Relaxed structures: P63/mmc TaS2(0001) on Fm-3m InTe(111)

7 cells of TaS2(0001) on 4 of InTe(111), with [41-50] along [10-1]; the film is strained by −0.3% and −0.3% in the plane and +0.3% along its normal. The learned potential PET-MAD placed the film on the substrate, for up to three pairs of terminations. DFT then relaxed up to 6 Å on each side of the interface, with the rest of the substrate held and the rest of the film rigid, and the same atoms of each slab alone.

The interface (16 In, 28 S, 14 Ta and 16 Te atoms), relaxed in r2SCAN+rVV10:
74
Lattice="8.7645 0 0 -4.3823 7.5903 0 0 0 38.4" pbc="T T F"
Te 2.189 1.25 7.352
Te 6.571 1.25 7.352
Te -0.002 5.045 7.352
Te 4.38 5.045 7.352
In 2.191 3.779 8.734
In 6.573 3.779 8.734
In 0 7.574 8.734
In 4.382 7.574 8.734
Te -0.002 2.534 10.829
Te 4.381 2.534 10.829
Te -2.193 6.329 10.829
Te 2.189 6.329 10.829
In 2.191 1.265 12.495
In 6.573 1.265 12.495
In 0 5.06 12.495
In 4.382 5.06 12.495
Te 0 0 14.284
Te 4.382 0 14.284
Te -2.191 3.795 14.284
Te 2.191 3.795 14.284
In 0.005 2.525 16.128
In 4.36 2.526 16.136
In -2.211 6.345 16.121
In 2.187 6.322 16.062
Te 2.199 1.249 17.834
Te 6.598 1.276 17.911
Te -0.041 5.05 17.905
Te 4.416 5.032 17.895
In -2.165 3.762 19.391
In 2.237 3.731 19.77
In 0.042 7.548 19.759
In -4.266 7.562 19.765
S 5.996 0.522 21.932
S 0.338 1.653 21.914
S 3.504 2.686 21.941
S -2.171 3.787 21.947
S 0.964 4.899 21.924
S 4.066 5.936 21.926
S -1.574 7.023 21.914
Ta 4.093 0.879 23.514
Ta 7.233 1.967 23.495
Ta 1.603 3.07 23.515
Ta 4.703 4.15 23.507
Ta -0.905 5.252 23.492
Ta 2.221 6.321 23.511
Ta -3.43 7.41 23.503
S 5.964 0.536 25.044
S 0.336 1.625 25.038
S 3.471 2.693 25.049
S -2.168 3.786 25.013
S 0.956 4.869 25.038
S 4.088 5.958 25.047
S -1.564 7.034 25.039
S 7.831 0.168 27.968
S 2.197 1.253 27.968
S 5.327 2.337 27.968
S -0.308 3.421 27.968
S 2.823 4.506 27.968
S -2.812 5.59 27.968
S 0.318 6.674 27.968
Ta 4.075 0.889 29.516
Ta 7.205 1.974 29.516
Ta 1.57 3.058 29.516
Ta 4.701 4.142 29.516
Ta -0.934 5.227 29.516
Ta 2.196 6.311 29.516
Ta -3.438 7.395 29.516
S 7.832 0.165 31.079
S 2.198 1.249 31.079
S 5.328 2.333 31.079
S -0.306 3.417 31.079
S 2.824 4.502 31.079
S -2.811 5.586 31.079
S 0.32 6.67 31.079

The strained slab of P63/mmc TaS2(0001) alone (28 S and 14 Ta atoms), relaxed in r2SCAN+rVV10:
42
Lattice="8.7645 0 0 -4.3823 7.5903 0 0 0 22.4" pbc="T T F"
S 5.969 0.529 6.605
S 0.335 1.613 6.605
S 3.465 2.698 6.605
S -2.169 3.782 6.605
S 0.961 4.866 6.605
S 4.091 5.951 6.605
S -1.543 7.035 6.605
Ta 4.08 0.905 8.167
Ta 7.21 1.99 8.167
Ta 1.576 3.074 8.167
Ta 4.706 4.158 8.167
Ta -0.928 5.243 8.167
Ta 2.202 6.327 8.167
Ta -3.433 7.411 8.167
S 5.966 0.532 9.72
S 0.332 1.616 9.72
S 3.462 2.7 9.72
S -2.172 3.785 9.72
S 0.958 4.869 9.72
S 4.088 5.953 9.72
S -1.546 7.037 9.72
S 7.842 0.177 12.682
S 2.208 1.262 12.682
S 5.338 2.346 12.682
S -0.296 3.43 12.682
S 2.834 4.515 12.682
S -2.8 5.599 12.682
S 0.33 6.683 12.682
Ta 4.086 0.898 14.23
Ta 7.216 1.983 14.23
Ta 1.582 3.067 14.23
Ta 4.712 4.152 14.23
Ta -0.922 5.236 14.23
Ta 2.208 6.32 14.23
Ta -3.426 7.404 14.23
S 7.844 0.174 15.793
S 2.209 1.258 15.793
S 5.339 2.342 15.793
S -0.295 3.427 15.793
S 2.835 4.511 15.793
S -2.799 5.595 15.793
S 0.331 6.68 15.793

The interface (16 In, 28 S, 14 Ta and 16 Te atoms), relaxed in r2SCAN+rVV10:
74
Lattice="8.7645 0 0 -4.3823 7.5903 0 0 0 38.4" pbc="T T F"
In 0.006 2.531 6.731
In 4.389 2.531 6.731
In -2.185 6.326 6.731
In 2.197 6.326 6.731
Te 2.192 1.264 8.676
Te 6.574 1.264 8.676
Te 0.001 5.059 8.676
Te 4.383 5.059 8.676
In -2.189 3.793 10.477
In 2.193 3.793 10.477
In -4.38 7.588 10.477
In 0.002 7.588 10.477
Te 0 2.53 12.303
Te 4.382 2.53 12.303
Te -2.191 6.325 12.303
Te 2.191 6.325 12.303
In 2.191 1.265 14.092
In 6.573 1.265 14.092
In 0 5.06 14.092
In 4.382 5.06 14.092
Te -0.004 0.01 15.741
Te 2.179 3.802 15.725
Te 6.555 3.804 15.742
Te 0 7.586 15.742
In 0.112 2.443 17.834
In 4.513 2.501 17.835
In 2.249 6.286 17.839
In -2.091 6.267 17.876
Te 2.325 1.24 19.212
Te 6.67 1.219 19.231
Te 0.089 4.964 19.225
Te 4.43 5.037 19.217
S 4.87 1.684 22.477
S -0.744 2.728 22.485
S 2.385 3.844 22.454
S 5.544 4.917 22.531
S -0.148 6.057 22.546
S 2.982 7.094 22.507
S 1.705 0.559 22.552
Ta 3.616 0.3 24.083
Ta 6.726 1.326 24.055
Ta 1.164 2.461 24.061
Ta 4.239 3.464 24.058
Ta -1.318 4.508 24.075
Ta 1.756 5.578 24.06
Ta 4.832 6.664 24.087
S 1.712 0.577 25.608
S 4.886 1.69 25.637
S -0.746 2.712 25.62
S 2.388 3.845 25.643
S 5.533 4.908 25.615
S -0.14 6.043 25.599
S 2.968 7.105 25.609
S -0.122 0.95 28.584
S 3.009 2.035 28.584
S 6.139 3.119 28.584
S 0.504 4.203 28.584
S 3.635 5.288 28.584
S -2 6.372 28.584
S 1.13 7.456 28.584
Ta 3.633 0.227 30.132
Ta 6.763 1.311 30.132
Ta 1.129 2.395 30.132
Ta 4.259 3.48 30.132
Ta -1.375 4.564 30.132
Ta 1.755 5.648 30.132
Ta -3.88 6.733 30.132
S -0.124 0.947 31.695
S 3.006 2.032 31.695
S 6.136 3.116 31.695
S 0.502 4.2 31.695
S 3.632 5.285 31.695
S -2.002 6.369 31.695
S 1.128 7.453 31.695
